Relaxed surfaces of TmLuO4 (P2/m)

Miller indices refer to the conventional cell with roughly a = 6.7 Å, b = 3.6 Å, c = 6.0 Å, beta = 96.0°. A slab's termination, or an adsorbate's site, needn't be the most stable one. Unless it was free, the lattice is the bulk crystal's, which may come from another functional.

A (11-1) slab (8 Lu, 32 O and 8 Tm atoms), relaxed in r2SCAN+rVV10:
48
Lattice="7.0176 0 0 -2.4413 7.2334 0 0 0 25.5527" pbc="T T F"
O 2.735 0.719 7.783
O 1.504 4.34 7.795
O 6.66 0.665 8.1
O 5.455 4.294 8.114
Tm 1.277 2.243 8.378
Lu 0.065 5.868 8.391
Lu 4.577 1.314 8.737
Tm 3.363 4.938 8.733
O -0.973 3.114 8.793
O -2.187 6.748 8.81
O 3.175 2.9 9.42
O 1.96 6.516 9.428
O 0.833 1.891 10.505
O -0.388 5.51 10.514
O 4.851 1.676 10.959
O 3.641 5.3 10.959
Tm -0.623 3.419 11.17
Lu -1.836 7.044 11.177
Lu 2.723 2.519 11.524
Tm 1.512 6.142 11.532
O 4.284 4.245 11.749
O 5.516 0.639 11.757
O 2.501 0.452 12.209
O 1.281 4.065 12.204
O -1.006 3.042 13.344
O -2.227 6.662 13.349
O 2.997 2.855 13.796
O 1.787 6.482 13.804
Lu 5.79 0.975 14.029
Tm 4.56 4.585 14.021
Tm 2.118 0.075 14.383
Lu 0.89 3.683 14.376
O 3.662 1.818 14.594
O 2.43 5.427 14.593
O 0.663 1.603 15.048
O -0.558 5.217 15.038
O 5.338 0.594 16.132
O 4.112 4.211 16.125
O 1.241 3.979 16.743
O 2.469 0.379 16.76
Lu 3.936 2.18 16.815
Tm 2.709 5.789 16.82
Tm 0.219 1.251 17.175
Lu -1.011 4.859 17.162
O 0.617 6.433 17.439
O 1.853 2.829 17.452
O 5.778 2.775 17.77
O 4.568 6.387 17.758

A (201) slab (8 Lu, 32 O and 8 Tm atoms), relaxed in r2SCAN+rVV10:
48
Lattice="3.5941 0 0 0 14.4062 0 0 0 25.7076" pbc="T T F"
O 1.797 1.377 7.829
O 0 8.575 7.838
O 0 6.005 8.269
O 1.797 13.206 8.256
Tm 0 0.299 8.454
Lu 1.797 7.505 8.462
O 0 4.648 8.883
O 1.797 11.864 8.897
Lu 1.797 3.142 8.999
Tm 0 10.349 9.013
O 0 2.135 9.762
O 1.797 9.341 9.762
O 1.797 6.669 10.485
O 0 13.873 10.485
O 1.797 4.084 11.077
O 0 11.297 11.091
Tm 0 5.59 11.15
Lu 1.797 12.801 11.162
Tm 0 1.313 11.775
Lu 1.797 8.508 11.763
O 0 10.027 11.838
O 1.797 2.835 11.854
O 1.797 0.239 12.474
O 0 7.441 12.474
O 0 4.833 13.234
O 1.797 12.035 13.234
O 0 2.247 13.87
Lu 1.797 3.767 13.945
O 1.797 9.439 13.854
Tm 0 10.961 13.933
Lu 1.797 13.879 14.546
O 0 0.978 14.616
Tm 0 6.684 14.557
O 1.797 8.19 14.631
O 1.797 5.605 15.222
O 0 12.807 15.222
O 1.797 2.933 15.946
O 0 10.139 15.946
Tm 0 1.925 16.694
Lu 1.797 9.133 16.709
O 1.797 0.41 16.811
O 0 7.626 16.825
Lu 1.797 4.77 17.246
Tm 0 11.975 17.254
O 0 6.269 17.438
O 1.797 13.474 17.451
O 0 3.7 17.869
O 1.797 10.897 17.878

A (001) slab (4 Lu, 16 O and 4 Tm atoms), relaxed in r2SCAN+rVV10:
24
Lattice="3.5941 0 0 0 6.7353 0 0 0 25.5318" pbc="T T F"
O 1.797 1.365 7.643
O 0 4.737 7.643
Lu 1.797 5.923 8.148
Tm 0 2.549 8.157
O 1.797 3.316 9.489
O 0 6.69 9.478
O 0 1.301 10.079
O 1.797 4.672 10.066
Lu 1.797 2.011 11.407
Tm 0 5.382 11.397
O 0 3.234 11.89
O 1.797 6.602 11.887
O 1.797 2.01 13.645
O 0 5.378 13.642
Tm 0 3.23 14.135
Lu 1.797 6.601 14.125
O 0 0.577 15.452
O 1.797 3.941 15.466
O 1.797 5.296 16.043
O 0 1.923 16.054
Lu 1.797 2.69 17.384
Tm 0 6.063 17.375
O 1.797 0.512 17.888
O 0 3.876 17.889

A (11-2) slab (10 Lu, 40 O and 10 Tm atoms), relaxed in r2SCAN+rVV10:
60
Lattice="7.6342 0 0 -3.6982 8.515 0 0 0 26.1951" pbc="T T F"
O -0.153 6.996 7.49
O -0.131 5.495 7.614
O 3.696 5.278 7.722
Tm -2.298 6.646 8.121
Lu 1.983 6.613 8.12
O 3.629 7.949 8.109
O 2.392 2.181 9.278
O 6.191 2.264 9.318
Lu 3.683 4.01 9.386
Tm -0.148 4.097 9.37
O -2.003 5.135 9.706
O 1.812 5.098 9.708
O -2.059 7.874 9.937
O 1.565 7.856 9.9
O 1.126 2.253 10.046
Lu 7.265 0.39 10.052
O 4.965 2.267 10.142
Tm 3.454 0.447 10.323
O 0.129 4.499 11.541
Tm 1.633 6.339 11.527
Lu -2.179 6.362 11.534
O 3.975 4.51 11.579
O 3.554 7.388 11.811
O -0.234 7.397 11.944
O -0.613 1.632 12.098
O 3.214 1.634 12.13
Lu 1.29 2.655 12.423
O -1.059 4.512 12.397
O 2.765 4.488 12.409
Tm 5.142 2.676 12.508
Tm 7.016 0.068 13.687
Lu 3.234 0.09 13.772
O 1.885 6.747 13.798
O -1.939 6.771 13.786
O 1.31 1.11 14.065
O 5.137 1.112 14.097
O 1.06 3.862 14.251
O 4.906 3.871 14.384
O 4.485 6.749 14.616
Tm -0.807 4.921 14.668
Lu 3.005 4.897 14.661
O 0.697 6.761 14.654
Tm 1.07 2.297 15.872
O 3.398 0.491 16.149
O 7.193 0.477 16.053
Lu 4.893 2.354 16.143
O -0.739 3.403 16.295
O 2.885 3.386 16.258
O 2.828 6.124 16.489
O -0.987 6.162 16.487
Lu -2.857 7.25 16.809
Tm 0.973 7.163 16.825
O 5.968 0.48 16.877
O 2.132 0.563 16.917
O 4.831 3.31 18.086
Lu -1.157 4.646 18.075
Tm 3.124 4.613 18.074
O 4.764 5.981 18.473
O 0.957 5.764 18.581
O 0.979 4.263 18.705

A (100) slab (4 Lu, 16 O and 4 Tm atoms), relaxed in r2SCAN+rVV10:
24
Lattice="3.5941 0 0 0 6.0274 0 0 0 27.4275" pbc="T T F"
O 0 5.487 7.756
O 1.797 2.183 8.091
Lu 1.797 4.321 8.336
Tm 0 1.405 9.004
O 0 3.675 9.524
O 1.797 0.041 9.809
O 1.797 5.322 11.04
O 0 1.678 11.339
Tm 0 3.902 11.643
Lu 1.797 1.093 12.47
O 1.797 3.302 12.769
O 0 5.721 13.098
O 0 4.936 14.329
O 1.797 1.327 14.659
Lu 1.797 3.536 14.958
Tm 0 0.727 15.785
O 0 2.951 16.089
O 1.797 5.335 16.387
O 1.797 4.587 17.618
O 0 0.954 17.904
Tm 0 3.224 18.424
Lu 1.797 0.308 19.092
O 1.797 2.446 19.336
O 0 5.169 19.671

A (11-1) slab (12 Lu, 48 O and 12 Tm atoms), relaxed in r2SCAN+rVV10 with the first 24 atoms held:
72
Lattice="7.0176 0 0 -2.4413 7.2334 0 0 0 31.2704" pbc="T T F"
O -1.022 3.044 13.368
O -2.239 6.655 13.372
O 3.014 2.845 13.788
O 1.801 6.467 13.791
Lu 5.773 0.967 14.07
Tm 4.549 4.581 14.069
Tm 2.124 0.078 14.342
Lu 0.899 3.691 14.341
O 3.658 1.813 14.623
O 2.43 5.424 14.621
O 0.677 1.614 15.044
O -0.547 5.237 15.039
O 5.379 0.586 16.231
O 4.155 4.209 16.227
O 2.402 0.399 16.65
O 1.173 4.009 16.647
Lu 3.932 2.132 16.929
Tm 2.708 5.745 16.928
Tm 0.283 1.242 17.201
Lu -0.941 4.855 17.2
O 1.817 2.978 17.482
O 0.589 6.589 17.48
O 5.853 2.778 17.903
O 4.63 6.401 17.898
O 2.731 0.713 7.791
O 1.5 4.333 7.802
O 6.655 0.658 8.1
O 5.451 4.286 8.111
Tm 1.271 2.237 8.387
Lu 0.059 5.861 8.396
Lu 4.575 1.308 8.74
Tm 3.362 4.933 8.734
O -0.978 3.113 8.803
O -2.192 6.745 8.818
O 3.175 2.895 9.424
O 1.961 6.511 9.428
O 0.823 1.887 10.512
O -0.395 5.505 10.518
O 4.85 1.67 10.965
O 3.641 5.294 10.963
Tm -0.636 3.415 11.183
Lu -1.848 7.038 11.187
Lu 2.726 2.517 11.52
Tm 1.515 6.139 11.525
O 5.51 0.644 11.782
O 4.278 4.251 11.776
O 2.502 0.446 12.189
O 1.28 4.061 12.189
O 3.552 1.762 19.081
O 2.33 5.376 19.081
O 0.554 1.571 19.495
O -0.679 5.179 19.489
Tm 0.875 6.917 19.746
Lu 2.106 3.306 19.75
Tm 5.467 2.408 20.088
Lu 4.238 6.018 20.084
O 1.191 0.529 20.307
O -0.018 4.153 20.305
O 5.227 0.318 20.752
O 4.008 3.936 20.759
O 1.657 2.927 21.847
O 0.43 6.545 21.843
Tm 1.47 0.89 22.536
O 5.81 2.71 22.467
Lu 0.257 4.515 22.531
O 4.583 6.311 22.452
Tm 3.561 3.586 22.884
Lu 2.331 7.195 22.874
O 6.398 1.537 23.16
O 5.194 5.165 23.17
O 3.331 1.489 23.468
O 2.101 5.109 23.48
